Relaxed surfaces of Al2In2As4CdZn3S4 (P1)

Miller indices refer to the conventional cell with roughly a = 7.9 Å, b = 6.5 Å, c = 6.9 Å, alpha = 90.1°, beta = 90.6°, gamma = 90.1°. A slab's termination, or an adsorbate's site, needn't be the most stable one. Unless it was free, the lattice is the bulk crystal's, which may come from another functional.

A (100) slab (4 Al, 8 As, 2 Cd, 4 In, 8 S and 6 Zn atoms), relaxed in LDA with the first 16 atoms held:
32
Lattice="6.5165 0 0 -0.0112 6.8426 0 0 0 28.5187" pbc="T T F"
As 5.632 6.305 11.231
In 6.504 3.894 11.257
Al 3.229 6.278 11.351
As 2.547 3.967 11.471
Cd 0.16 0.532 13.29
S 2.691 0.499 13.348
Zn 3.395 2.744 13.336
S 5.716 2.85 13.404
S 2.471 3.938 15.115
Zn 0.137 3.942 15.213
Zn 3.371 6.091 15.25
S 5.727 6.08 15.265
As 5.804 2.637 17.013
Al 6.489 0.34 17.129
As 2.393 0.285 17.179
In 3.239 2.729 17.209
S 2.525 3.993 7.144
S 5.756 6.184 7.291
Zn 0.392 4.296 7.717
Zn 3.601 5.835 7.842
As 5.816 2.7 9.062
Al 6.482 0.394 9.168
In 3.249 2.832 9.248
As 2.39 0.4 9.294
As 5.623 6.192 19.144
In 6.486 3.782 19.237
Al 3.22 6.216 19.279
As 2.538 3.906 19.409
Cd 0.368 0.787 20.792
Zn 3.685 2.384 20.795
S 2.736 0.396 21.238
S 5.758 2.853 21.447

A (10-1) slab (4 Al, 8 As, 2 Cd, 4 In, 8 S and 6 Zn atoms), relaxed in LDA with the first 12 atoms held:
32
Lattice="6.5165 0 0 0.0228 10.4201 0 0 0 24.0338" pbc="T T F"
Zn 3.406 2.639 10.207
S 5.762 2.635 10.189
As 2.582 6.892 11.046
In 0.022 7.102 11.129
In 3.285 9.309 11.583
As 5.85 9.518 11.64
S 2.714 3.273 12.394
Cd 0.184 3.296 12.457
Al 3.263 5.482 12.882
As 5.666 5.556 12.98
Zn 0.183 10.039 13.801
S 2.517 10.117 13.862
S 2.768 7.712 7.311
As 5.753 10.339 7.459
Cd 0.377 8.117 7.772
Al 3.63 9.583 8.145
S 2.582 4.048 8.588
S 5.77 6.134 8.876
Zn 3.4 6.151 8.917
Zn 0.464 4.243 9.125
As 2.394 0.504 9.74
Al 6.447 0.457 9.703
S 5.758 1.719 14.195
Zn 3.385 1.873 14.211
Zn 3.665 8.403 14.849
As 2.391 6.421 14.96
Al 6.455 6.498 15.084
S 5.803 8.646 15.421
In 0.401 3.074 15.99
In 3.58 4.591 16.347
As 2.717 2.204 16.504
As 5.948 5.174 17.073

A (001) slab (4 Al, 8 As, 2 Cd, 4 In, 8 S and 6 Zn atoms), relaxed in LDA with the first 16 atoms held:
32
Lattice="6.5165 0 0 0.0116 7.9249 0 0 0 25.9269" pbc="T T F"
As 5.816 1.289 10.607
In 3.251 1.093 10.701
Zn 3.407 4.966 10.679
S 5.728 4.9 10.785
In 6.516 7.057 11.808
Zn 0.149 3.101 11.895
S 2.483 3.2 11.889
As 2.559 6.843 11.883
Zn 3.383 3.085 14.043
S 5.739 3.07 14.032
Al 3.241 6.985 14.193
As 5.644 7.106 14.219
As 2.394 1.166 15.099
Al 6.49 1.216 15.153
S 2.691 4.999 15.276
Cd 0.161 5.057 15.309
As 5.807 7.085 6.928
S 5.811 3.011 7.2
Zn 3.69 2.99 7.816
Al 3.673 6.989 7.845
As 2.357 1.072 8.231
Al 6.396 1.095 8.254
S 2.681 4.995 8.442
Cd 0.043 5.115 8.375
As 5.763 1.303 17.47
In 3.175 1.104 17.587
Zn 3.302 5.118 17.581
S 5.714 5.007 17.669
Zn 0.453 3.194 18.15
In 0.446 7.095 18.223
S 2.568 3.253 18.708
As 2.783 6.94 19.067

A (20-1) slab (6 Al, 12 As, 3 Cd, 6 In, 12 S and 9 Zn atoms), relaxed in LDA with the first 16 atoms held:
48
Lattice="6.5165 0 0 0.0339 15.7478 0 0 0 22.6952" pbc="T T F"
As 2.582 5.743 10.633
S 2.714 1.883 10.71
As 2.439 9.974 10.735
Cd 0.184 1.883 10.777
In 0.022 5.914 10.782
Al 6.535 9.952 10.806
Zn 0.194 13.716 10.831
S 2.528 13.77 10.914
S 5.773 15.57 11.845
Zn 3.452 15.696 11.85
Al 3.263 3.806 11.9
In 3.285 7.847 11.939
Zn 3.429 11.842 11.88
S 5.784 11.843 11.862
As 5.666 3.843 12.018
As 5.85 8.025 12.062
As 2.803 11.638 6.932
As 2.614 0.157 7.037
S 2.823 7.799 7.307
S 2.612 3.928 7.381
In 0.42 11.848 7.682
Al 0.446 0.143 7.873
Cd 0.479 7.801 7.866
Zn 0.504 3.861 7.95
S 5.766 5.697 8.339
Zn 3.299 1.991 8.402
S 5.775 2.003 8.367
Zn 3.396 5.834 8.378
Al 3.228 9.752 8.415
In 3.213 13.771 8.39
As 5.658 9.812 8.551
As 5.822 13.953 8.596
S 2.717 11.701 14.135
As 2.558 15.563 14.092
As 2.388 4.041 14.164
Al 6.452 4.004 14.316
Zn 0.113 7.838 14.33
Cd 0.078 11.768 14.324
In 6.465 15.715 14.35
S 2.52 7.902 14.401
Zn 3.679 5.942 14.724
Zn 3.799 9.758 14.737
Al 3.767 13.619 14.8
In 3.634 1.949 14.998
S 5.813 5.93 15.341
S 5.862 9.664 15.448
As 6.019 2.112 15.775
As 5.846 13.688 15.837
